Relaxed surfaces of Ni3Sb6Pd2 (P-3m1)

Miller indices refer to the conventional cell with roughly a = 4.0 Å, c = 15.8 Å. A slab's termination, or an adsorbate's site, needn't be the most stable one. Unless it was free, the lattice is the bulk crystal's, which may come from another functional.

A (0001) slab (3 Ni, 2 Pd and 6 Sb atoms), relaxed in RPBE:
11
Lattice="4.0305 0 0 -2.0152 3.4905 0 0 0 27.981" pbc="T T F"
Sb 2.015 1.163 7.187
Pd 0 0 8.625
Sb 0 2.327 10.09
Ni 0 0 11.408
Sb 2.015 1.163 12.684
Ni 0 0 13.99
Sb 0 2.327 15.297
Ni 0 0 16.573
Sb 2.015 1.163 17.891
Pd 0 0 19.356
Sb 0 2.327 20.794

A (0001) slab with C added as an adsorbate (1 C, 9 Ni, 6 Pd and 18 Sb atoms), relaxed in RPBE with the first 24 atoms held:
34
Lattice="0 6.9809 0 -6.0457 3.4905 0 0 0 27.981" pbc="T T F"
Sb -2.015 1.163 5.937
Sb -4.03 4.654 5.937
Sb 0 4.654 5.937
Pd 0 0 7.375
Pd -2.015 3.49 7.375
Pd -4.03 6.981 7.375
Sb -4.03 2.327 8.84
Sb 0 2.327 8.84
Sb -2.015 5.817 8.84
Ni 0 0 10.158
Ni -2.015 3.49 10.158
Ni -4.03 6.981 10.158
Sb -2.015 1.163 11.434
Sb -4.03 4.654 11.434
Sb 0 4.654 11.434
Ni 0 0 12.74
Ni -2.015 3.49 12.74
Ni -4.03 6.981 12.74
Sb -4.03 2.327 14.047
Sb 0 2.327 14.047
Sb -2.015 5.817 14.047
Ni 0 0 15.323
Ni -2.015 3.49 15.323
Ni -4.03 6.981 15.323
Sb -2.068 1.194 16.639
Sb 0 4.593 16.639
Sb -3.978 4.684 16.639
Pd 0 0 17.919
Pd -2.015 3.49 18.248
Pd -4.03 6.981 18.248
Sb 0 2.204 19.726
Sb -4.137 2.389 19.726
Sb -1.908 5.879 19.726
C 0 0 20.054

A (0001) slab with C added as an adsorbate (1 C, 9 Ni, 6 Pd and 18 Sb atoms), relaxed in RPBE with the first 24 atoms held:
34
Lattice="0 6.9809 0 -6.0457 3.4905 0 0 0 27.981" pbc="T T F"
Sb -2.015 1.163 5.937
Sb -4.03 4.654 5.937
Sb 0 4.654 5.937
Pd 0 0 7.375
Pd -2.015 3.49 7.375
Pd -4.03 6.981 7.375
Sb -4.03 2.327 8.84
Sb 0 2.327 8.84
Sb -2.015 5.817 8.84
Ni 0 0 10.158
Ni -2.015 3.49 10.158
Ni -4.03 6.981 10.158
Sb -2.015 1.163 11.434
Sb -4.03 4.654 11.434
Sb 0 4.654 11.434
Ni 0 0 12.74
Ni -2.015 3.49 12.74
Ni -4.03 6.981 12.74
Sb -4.03 2.327 14.047
Sb 0 2.327 14.047
Sb -2.015 5.817 14.047
Ni 0 0 15.323
Ni -2.015 3.49 15.323
Ni -4.03 6.981 15.323
Sb -2.067 1.193 16.538
Sb -4.037 4.569 16.619
Sb -5.975 8.193 16.619
Pd -0.164 0.095 18.121
Pd -1.837 3.555 18.106
Pd -3.997 6.794 18.106
Sb -3.272 1.889 19.685
C -1.32 0.762 19.845
Sb -0.007 2.472 19.866
Sb -2.144 5.751 19.866

A (0001) slab with CH3 added as an adsorbate (1 C, 3 H, 9 Ni, 6 Pd and 18 Sb atoms), relaxed in RPBE with the first 24 atoms held:
37
Lattice="0 6.9809 0 -6.0457 3.4905 0 0 0 27.981" pbc="T T F"
Sb -2.015 1.163 5.937
Sb -4.03 4.654 5.937
Sb 0 4.654 5.937
Pd 0 0 7.375
Pd -2.015 3.49 7.375
Pd -4.03 6.981 7.375
Sb -4.03 2.327 8.84
Sb 0 2.327 8.84
Sb -2.015 5.817 8.84
Ni 0 0 10.158
Ni -2.015 3.49 10.158
Ni -4.03 6.981 10.158
Sb -2.015 1.163 11.434
Sb -4.03 4.654 11.434
Sb 0 4.654 11.434
Ni 0 0 12.74
Ni -2.015 3.49 12.74
Ni -4.03 6.981 12.74
Sb -4.03 2.327 14.047
Sb 0 2.327 14.047
Sb -2.015 5.817 14.047
Ni 0 0 15.323
Ni -2.015 3.49 15.323
Ni -4.03 6.981 15.323
Sb -1.998 1.153 16.604
Sb -0.017 4.644 16.604
Sb -4.03 4.674 16.604
Pd -0.057 0.035 18.138
Pd -1.957 3.522 18.138
Pd -4.032 6.914 18.138
Sb -4.03 2.327 19.359
Sb 0 2.327 19.58
Sb -2.015 5.817 19.576
C -4.03 2.327 21.565
H -3.996 3.366 21.91
H -4.948 8.818 21.91
H -3.148 8.759 21.91
